Relaxed structures from a DFT study of interstitial H at the Lomer edge dislocation in Ge (Fd-3m)

They can include metastable forms and reference structures, such as a clean host or a free molecule. Learned potentials proposed many of the starting structures, and made any amorphous part.

The defect in the dipole's cell (Ge560H, charge -1), relaxed in r2SCAN:
561
Lattice="19.962 -20.1924 -2.0262 19.9653 20.1924 1.9898 0 0 16.0607" pbc="T T T"
Ge 34.839 -4.912 -0.066
Ge 20.055 -18.029 -0.018
Ge 22.156 -16.587 -0.02
Ge 18.184 -16.533 -0.011
Ge 20.49 -12.266 -0.018
Ge 24.498 -12.27 -0.024
Ge 16.585 -12.21 -0.014
Ge 12.657 -12.087 -0.012
Ge 10.644 -10.763 -0.009
Ge 14.66 -10.764 -0.013
Ge 18.557 -10.791 -0.015
Ge 22.497 -10.817 -0.022
Ge 26.563 -10.846 -0.025
Ge 8.646 -6.773 -0.007
Ge 12.639 -6.772 -0.011
Ge 16.512 -6.609 -0.013
Ge 20.383 -6.491 -0.018
Ge 24.414 -6.449 -0.021
Ge 28.53 -6.35 0.031
Ge 32.675 -6.278 -0.038
Ge 10.642 -5.474 -0.009
Ge 6.784 -5.264 -0.008
Ge 14.502 -5.265 -0.011
Ge 18.344 -5.055 -0.017
Ge 22.318 -5.031 -0.021
Ge 26.38 -4.954 -0.023
Ge 9.399 -1.309 -0.009
Ge 11.89 -1.31 -0.009
Ge 5.643 -0.818 -0.003
Ge 15.646 -0.817 -0.014
Ge 1.617 -0.737 -0.001
Ge 19.673 -0.74 -0.016
Ge 23.703 -0.683 -0.02
Ge 37.51 -0.673 -0.04
Ge 27.795 -0.517 0
Ge 30.57 -4.827 0.057
Ge 33.013 -1.924 1.939
Ge 19.685 -19.439 1.989
Ge 22.335 -15.154 1.988
Ge 18.363 -15.121 1.994
Ge 20.398 -13.69 1.991
Ge 24.423 -13.736 1.984
Ge 16.517 -13.579 1.994
Ge 10.643 -9.428 1.999
Ge 14.658 -9.424 1.995
Ge 18.555 -9.398 1.993
Ge 22.494 -9.367 1.987
Ge 26.549 -9.367 2
Ge 30.608 -9.329 1.982
Ge 8.631 -8.103 2
Ge 12.654 -8.102 1.997
Ge 16.582 -7.979 1.995
Ge 20.481 -7.919 1.99
Ge 24.493 -7.919 1.985
Ge 28.552 -7.868 2.007
Ge 10.644 -4.172 1.998
Ge 6.871 -3.903 2
Ge 14.418 -3.903 1.996
Ge 18.166 -3.637 1.991
Ge 22.147 -3.595 1.986
Ge 26.254 -3.489 1.981
Ge 34.955 -3.483 1.968
Ge 30.635 -3.206 1.98
Ge 8.872 -2.597 1.999
Ge 12.416 -2.599 1.998
Ge 5.195 -2.216 2.003
Ge 16.093 -2.215 1.993
Ge 20.042 -2.15 1.99
Ge 24.059 -2.102 1.987
Ge 37.154 -2.098 1.965
Ge 28.229 -1.967 1.981
Ge 8.277 1.975 2.002
Ge 13.013 1.975 1.995
Ge 4.111 2.118 2.006
Ge 17.181 2.118 1.992
Ge 21.199 2.164 1.99
Ge 25.148 2.231 1.991
Ge 36.088 2.238 1.976
Ge 28.847 2.597 1.971
Ge 32.389 2.596 1.967
Ge 10.644 3.245 1.998
Ge 6.306 3.501 2.002
Ge 14.983 3.501 1.995
Ge 19.095 3.609 1.992
Ge 23.077 3.65 1.99
Ge 26.841 3.901 1.979
Ge 34.391 3.905 1.978
Ge 30.618 4.173 1.977
Ge 8.62 7.834 2
Ge 12.67 7.836 1.996
Ge 16.75 7.93 1.993
Ge 20.764 7.926 1.989
Ge 24.669 7.982 1.984
Ge 28.597 8.105 1.982
Ge 10.644 9.344 1.998
Ge 14.681 9.357 1.993
Ge 18.754 9.377 1.991
Ge 22.696 9.402 1.986
Ge 26.593 9.427 1.984
Ge 24.738 13.585 1.985
Ge 20.863 13.705 1.99
Ge 16.828 13.758 1.991
Ge 22.903 15.138 1.986
Ge 18.928 15.169 1.986
Ge 20.048 -18.033 3.997
Ge 22.151 -16.591 3.993
Ge 18.173 -16.542 3.997
Ge 20.491 -12.264 3.998
Ge 24.492 -12.279 3.999
Ge 16.584 -12.209 4.002
Ge 12.656 -12.087 4.004
Ge 26.556 -10.86 4.001
Ge 10.643 -10.764 4.006
Ge 14.659 -10.764 4.003
Ge 18.556 -10.792 4.001
Ge 22.497 -10.817 3.995
Ge 8.646 -6.772 4.008
Ge 12.64 -6.771 4.004
Ge 16.516 -6.607 4.002
Ge 20.391 -6.489 3.996
Ge 24.425 -6.448 3.991
Ge 28.557 -6.305 3.983
Ge 32.663 -6.293 3.983
Ge 10.643 -5.474 4.006
Ge 6.783 -5.264 4.008
Ge 14.505 -5.264 4.004
Ge 18.351 -5.055 3.998
Ge 22.331 -5.03 3.994
Ge 26.397 -4.952 3.988
Ge 34.821 -4.942 3.978
Ge 30.61 -4.758 3.979
Ge 9.398 -1.309 4.006
Ge 11.891 -1.31 4.005
Ge 5.638 -0.819 4.011
Ge 15.65 -0.818 4
Ge 1.607 -0.742 4.013
Ge 19.682 -0.742 3.998
Ge 23.722 -0.687 3.996
Ge 37.496 -0.686 3.977
Ge 27.831 -0.549 3.988
Ge 33.399 -0.546 3.975
Ge 7.866 0.558 4.009
Ge 13.422 0.559 4.002
Ge 3.763 0.698 4.013
Ge 17.525 0.699 3.998
Ge 21.565 0.754 3.996
Ge 25.6 0.828 3.994
Ge 35.626 0.838 3.979
Ge 29.37 1.315 3.986
Ge 31.864 1.319 3.984
Ge 10.646 4.782 4.006
Ge 6.437 4.963 4.01
Ge 14.853 4.964 4.002
Ge 18.916 5.043 3.999
Ge 22.897 5.065 3.997
Ge 26.751 5.265 3.987
Ge 34.472 5.269 3.983
Ge 30.612 5.475 3.985
Ge 8.593 6.314 4.007
Ge 12.696 6.316 4.004
Ge 16.824 6.462 4.001
Ge 20.858 6.499 3.998
Ge 24.739 6.61 3.991
Ge 28.615 6.773 3.988
Ge 32.607 6.776 3.986
Ge 18.753 10.831 3.999
Ge 22.695 10.796 3.994
Ge 26.592 10.766 3.992
Ge 14.682 10.862 4.001
Ge 24.669 12.214 3.992
Ge 16.753 12.286 3.996
Ge 20.767 12.276 3.996
Ge 12.67 12.386 3.996
Ge 19.105 16.602 3.996
Ge 23.086 16.556 3.995
Ge 21.211 18.044 3.994
Ge 19.686 -19.439 6.005
Ge 22.329 -15.161 6.002
Ge 18.361 -15.123 6.002
Ge 20.396 -13.693 6.001
Ge 24.415 -13.749 5.999
Ge 16.516 -13.58 6.009
Ge 10.644 -9.427 6.013
Ge 14.66 -9.424 6.01
Ge 18.558 -9.397 6.007
Ge 22.499 -9.365 6.001
Ge 26.569 -9.339 5.997
Ge 30.609 -9.325 5.994
Ge 8.631 -8.103 6.015
Ge 12.655 -8.102 6.011
Ge 16.584 -7.978 6.009
Ge 20.485 -7.917 6.004
Ge 24.498 -7.915 5.999
Ge 28.582 -7.815 5.995
Ge 10.644 -4.172 6.013
Ge 6.87 -3.902 6.015
Ge 14.419 -3.902 6.011
Ge 18.17 -3.637 6.006
Ge 22.152 -3.596 6.002
Ge 26.269 -3.49 5.998
Ge 34.952 -3.487 5.991
Ge 30.611 -3.234 5.994
Ge 8.872 -2.597 6.014
Ge 12.416 -2.599 6.013
Ge 5.193 -2.217 6.019
Ge 16.095 -2.216 6.008
Ge 20.046 -2.151 6.005
Ge 24.067 -2.107 6.002
Ge 37.15 -2.101 5.987
Ge 28.238 -1.963 5.998
Ge 32.986 -1.955 5.991
Ge 8.276 1.974 6.016
Ge 13.015 1.975 6.01
Ge 4.107 2.116 6.02
Ge 17.183 2.117 6.006
Ge 21.203 2.163 6.003
Ge 25.157 2.224 6.001
Ge 36.067 2.229 5.989
Ge 28.841 2.601 5.996
Ge 32.384 2.605 5.994
Ge 10.644 3.244 6.013
Ge 6.304 3.499 6.016
Ge 14.985 3.5 6.01
Ge 19.097 3.608 6.006
Ge 23.082 3.646 6.003
Ge 26.838 3.906 5.997
Ge 34.385 3.911 5.993
Ge 30.611 4.178 5.995
Ge 8.621 7.832 6.015
Ge 12.673 7.833 6.014
Ge 16.751 7.93 6.008
Ge 20.764 7.927 6.004
Ge 24.67 7.98 6
Ge 28.598 8.102 5.997
Ge 10.649 9.342 6.014
Ge 14.682 9.356 6.009
Ge 18.754 9.378 6.006
Ge 22.697 9.4 6.001
Ge 26.594 9.426 5.999
Ge 24.736 13.585 5.999
Ge 16.829 13.749 6.007
Ge 20.86 13.705 6.004
Ge 22.9 15.137 6.002
Ge 18.921 15.167 6.003
Ge 20.054 -18.031 8.013
Ge 22.154 -16.59 8.01
Ge 18.184 -16.534 8.007
Ge 20.488 -12.268 8.011
Ge 24.492 -12.28 8
Ge 16.585 -12.21 8.016
Ge 12.657 -12.087 8.019
Ge 26.555 -10.861 7.992
Ge 10.644 -10.764 8.021
Ge 14.659 -10.764 8.017
Ge 18.556 -10.792 8.014
Ge 22.495 -10.82 8.006
Ge 8.646 -6.772 8.023
Ge 12.64 -6.771 8.019
Ge 16.516 -6.608 8.017
Ge 20.391 -6.489 8.011
Ge 24.425 -6.449 8.007
Ge 28.557 -6.307 8.008
Ge 32.662 -6.294 8.003
Ge 10.643 -5.474 8.021
Ge 6.783 -5.264 8.023
Ge 14.505 -5.264 8.018
Ge 18.351 -5.055 8.014
Ge 22.331 -5.031 8.011
Ge 26.397 -4.952 8.007
Ge 34.821 -4.942 8.003
Ge 30.609 -4.76 8.009
Ge 9.399 -1.309 8.021
Ge 11.891 -1.31 8.02
Ge 5.638 -0.819 8.027
Ge 15.65 -0.818 8.015
Ge 1.607 -0.742 8.029
Ge 19.682 -0.742 8.013
Ge 23.722 -0.687 8.009
Ge 37.496 -0.686 7.997
Ge 27.832 -0.549 8.008
Ge 33.399 -0.546 8.006
Ge 7.866 0.558 8.024
Ge 13.422 0.559 8.017
Ge 3.763 0.698 8.028
Ge 17.525 0.699 8.013
Ge 21.565 0.754 8.01
Ge 25.601 0.827 8.008
Ge 35.627 0.838 7.998
Ge 29.37 1.315 8.006
Ge 31.864 1.32 8.005
Ge 10.647 4.779 8.021
Ge 6.437 4.96 8.024
Ge 14.855 4.962 8.017
Ge 18.916 5.043 8.013
Ge 22.896 5.065 8.008
Ge 26.751 5.264 8.008
Ge 34.471 5.268 8.003
Ge 30.612 5.474 8.006
Ge 8.595 6.312 8.021
Ge 12.698 6.311 8.019
Ge 16.825 6.462 8.016
Ge 20.858 6.499 8.011
Ge 24.739 6.609 8.008
Ge 28.614 6.772 8.006
Ge 32.607 6.775 8.002
Ge 18.754 10.829 8.015
Ge 22.695 10.797 8.008
Ge 26.593 10.767 8.006
Ge 14.683 10.86 8.018
Ge 24.668 12.214 8.007
Ge 16.754 12.283 8.016
Ge 20.766 12.277 8.011
Ge 12.67 12.38 8.019
Ge 19.102 16.599 8.013
Ge 23.084 16.555 8.011
Ge 21.207 18.043 8.01
Ge 19.695 -19.438 10.02
Ge 22.335 -15.155 10.018
Ge 18.361 -15.125 10.021
Ge 20.396 -13.693 10.018
Ge 24.423 -13.737 10.013
Ge 16.518 -13.581 10.024
Ge 10.643 -9.427 10.028
Ge 14.659 -9.425 10.024
Ge 18.555 -9.399 10.022
Ge 22.493 -9.368 10.014
Ge 26.549 -9.368 9.993
Ge 30.607 -9.331 10.004
Ge 8.631 -8.103 10.03
Ge 12.654 -8.102 10.026
Ge 16.582 -7.979 10.023
Ge 20.481 -7.919 10.018
Ge 24.492 -7.921 10.011
Ge 28.551 -7.869 9.985
Ge 10.644 -4.172 10.029
Ge 6.871 -3.902 10.03
Ge 14.418 -3.903 10.026
Ge 18.166 -3.637 10.021
Ge 22.147 -3.595 10.018
Ge 26.254 -3.489 10.014
Ge 34.955 -3.483 10.014
Ge 30.634 -3.206 10.007
Ge 8.872 -2.597 10.029
Ge 12.416 -2.599 10.028
Ge 5.194 -2.216 10.034
Ge 16.093 -2.216 10.023
Ge 20.041 -2.15 10.02
Ge 24.059 -2.102 10.018
Ge 37.154 -2.098 10.009
Ge 28.229 -1.967 10.015
Ge 33.013 -1.923 10.043
Ge 8.277 1.974 10.031
Ge 13.014 1.975 10.024
Ge 4.111 2.117 10.035
Ge 17.181 2.117 10.021
Ge 21.199 2.164 10.016
Ge 25.147 2.23 10.01
Ge 36.088 2.238 10.003
Ge 28.847 2.596 10.02
Ge 32.388 2.596 10.022
Ge 10.644 3.244 10.028
Ge 6.306 3.499 10.031
Ge 14.984 3.5 10.025
Ge 19.095 3.608 10.021
Ge 23.077 3.65 10.015
Ge 26.841 3.901 10.016
Ge 34.39 3.905 10.008
Ge 30.617 4.173 10.014
Ge 8.621 7.832 10.028
Ge 12.673 7.832 10.025
Ge 16.751 7.929 10.024
Ge 20.764 7.926 10.019
Ge 24.669 7.981 10.015
Ge 28.597 8.104 10.012
Ge 10.649 9.34 10.025
Ge 14.682 9.356 10.027
Ge 18.754 9.377 10.023
Ge 22.696 9.401 10.016
Ge 26.593 9.427 10.014
Ge 24.736 13.585 10.014
Ge 16.829 13.749 10.025
Ge 20.86 13.705 10.02
Ge 22.9 15.137 10.018
Ge 18.921 15.167 10.023
Ge 30.569 -4.826 11.931
Ge 20.054 -18.028 12.028
Ge 22.156 -16.588 12.025
Ge 18.177 -16.539 12.028
Ge 20.49 -12.267 12.027
Ge 24.497 -12.271 12.022
Ge 16.585 -12.21 12.032
Ge 12.658 -12.087 12.034
Ge 10.644 -10.764 12.036
Ge 14.66 -10.764 12.032
Ge 18.557 -10.792 12.03
Ge 22.496 -10.817 12.024
Ge 26.562 -10.847 12.019
Ge 8.646 -6.773 12.038
Ge 12.639 -6.772 12.034
Ge 16.512 -6.609 12.031
Ge 20.383 -6.492 12.024
Ge 24.413 -6.45 12.018
Ge 28.531 -6.35 11.962
Ge 32.675 -6.279 12.023
Ge 10.642 -5.474 12.036
Ge 6.784 -5.264 12.038
Ge 14.502 -5.265 12.034
Ge 18.344 -5.055 12.029
Ge 22.318 -5.031 12.026
Ge 26.38 -4.955 12.017
Ge 34.839 -4.912 12.047
Ge 9.399 -1.309 12.036
Ge 11.89 -1.31 12.036
Ge 5.642 -0.818 12.042
Ge 15.646 -0.817 12.03
Ge 1.617 -0.737 12.043
Ge 19.673 -0.74 12.027
Ge 23.703 -0.684 12.024
Ge 37.51 -0.674 12.014
Ge 27.795 -0.518 11.997
Ge 7.869 0.559 12.039
Ge 13.42 0.559 12.032
Ge 3.769 0.699 12.043
Ge 17.52 0.7 12.028
Ge 21.555 0.757 12.024
Ge 25.578 0.838 12.016
Ge 35.641 0.851 12
Ge 29.388 1.303 12.025
Ge 31.893 1.285 12.022
Ge 10.646 4.781 12.036
Ge 6.438 4.962 12.039
Ge 14.853 4.963 12.033
Ge 18.916 5.042 12.029
Ge 22.897 5.064 12.025
Ge 26.751 5.265 12.021
Ge 34.473 5.266 12.016
Ge 30.613 5.477 12.019
Ge 8.593 6.313 12.036
Ge 12.696 6.315 12.035
Ge 16.825 6.461 12.032
Ge 20.859 6.498 12.027
Ge 24.738 6.61 12.022
Ge 28.614 6.774 12.02
Ge 32.61 6.775 12.016
Ge 18.753 10.83 12.03
Ge 22.695 10.797 12.023
Ge 26.592 10.767 12.021
Ge 14.682 10.862 12.035
Ge 24.668 12.214 12.022
Ge 16.753 12.285 12.036
Ge 20.766 12.277 12.027
Ge 12.67 12.385 12.042
Ge 19.105 16.602 12.031
Ge 23.086 16.556 12.026
Ge 21.211 18.044 12.027
Ge 33.469 -0.562 12.095
Ge 19.695 -19.437 14.037
Ge 22.336 -15.154 14.033
Ge 18.362 -15.124 14.036
Ge 20.396 -13.693 14.035
Ge 24.423 -13.737 14.03
Ge 16.518 -13.581 14.04
Ge 10.644 -9.427 14.043
Ge 14.659 -9.424 14.04
Ge 18.556 -9.397 14.038
Ge 22.498 -9.364 14.031
Ge 26.57 -9.34 14.026
Ge 30.599 -9.325 14.024
Ge 8.631 -8.103 14.046
Ge 12.655 -8.102 14.042
Ge 16.583 -7.979 14.039
Ge 20.483 -7.917 14.035
Ge 24.496 -7.914 14.029
Ge 28.574 -7.814 14.027
H 28.549 -4.718 14.027
Ge 10.643 -4.173 14.044
Ge 6.875 -3.902 14.046
Ge 14.411 -3.904 14.042
Ge 29.794 -3.736 14.024
Ge 18.146 -3.639 14.036
Ge 22.095 -3.599 14.033
Ge 26.142 -3.481 14.028
Ge 34.986 -3.391 14.021
Ge 8.874 -2.597 14.044
Ge 12.412 -2.599 14.043
Ge 5.203 -2.216 14.049
Ge 16.081 -2.215 14.038
Ge 20.011 -2.151 14.036
Ge 23.987 -2.107 14.033
Ge 37.197 -2.104 14.018
Ge 32.921 -2.02 14.021
Ge 28.021 -1.904 14.028
Ge 8.278 1.976 14.047
Ge 13.014 1.976 14.04
Ge 17.181 2.118 14.036
Ge 21.2 2.164 14.034
Ge 25.152 2.23 14.031
Ge 36.082 2.232 14.02
Ge 28.848 2.597 14.026
Ge 32.385 2.598 14.025
Ge 10.644 3.244 14.044
Ge 6.307 3.5 14.047
Ge 14.984 3.501 14.04
Ge 19.096 3.608 14.037
Ge 23.079 3.648 14.033
Ge 26.842 3.902 14.027
Ge 34.389 3.903 14.023
Ge 30.616 4.176 14.026
Ge 8.62 7.833 14.043
Ge 12.67 7.836 14.042
Ge 16.75 7.93 14.039
Ge 20.764 7.926 14.034
Ge 24.668 7.982 14.03
Ge 28.598 8.104 14.027
Ge 10.643 9.344 14.042
Ge 14.681 9.356 14.043
Ge 18.754 9.377 14.038
Ge 22.696 9.402 14.031
Ge 26.593 9.427 14.029
Ge 24.738 13.585 14.029
Ge 20.863 13.706 14.035
Ge 16.828 13.757 14.042
Ge 22.903 15.138 14.034
Ge 18.927 15.169 14.04
Ge 4.112 2.118 14.051
Ge 33.468 -0.561 15.949
Ge 13.42 0.559 16.048
Ge 17.52 0.7 16.045
Ge 21.555 0.757 16.043
Ge 25.578 0.838 16.046
Ge 35.64 0.852 16.039
Ge 29.388 1.303 16.027
Ge 31.893 1.285 16.028
Ge 14.853 4.964 16.048
Ge 18.916 5.042 16.044
Ge 22.897 5.064 16.041
Ge 26.751 5.266 16.034
Ge 34.474 5.266 16.03
Ge 30.613 5.477 16.033
Ge 12.695 6.316 16.05
Ge 16.825 6.461 16.047
Ge 20.859 6.499 16.043
Ge 24.738 6.61 16.037
Ge 28.614 6.774 16.035
Ge 32.61 6.775 16.032
Ge 18.753 10.83 16.045
Ge 22.695 10.797 16.039
Ge 26.592 10.767 16.037
Ge 14.68 10.867 16.048
Ge 24.668 12.214 16.037
Ge 16.755 12.286 16.046
Ge 20.766 12.278 16.042
Ge 12.662 12.382 16.049
Ge 19.138 16.608 16.044
Ge 23.1 16.557 16.041
Ge 21.233 18.046 16.041
Ge 7.869 0.559 16.055
Ge 3.769 0.7 16.059
Ge 10.646 4.782 16.051
Ge 6.438 4.963 16.055
Ge 8.593 6.315 16.052
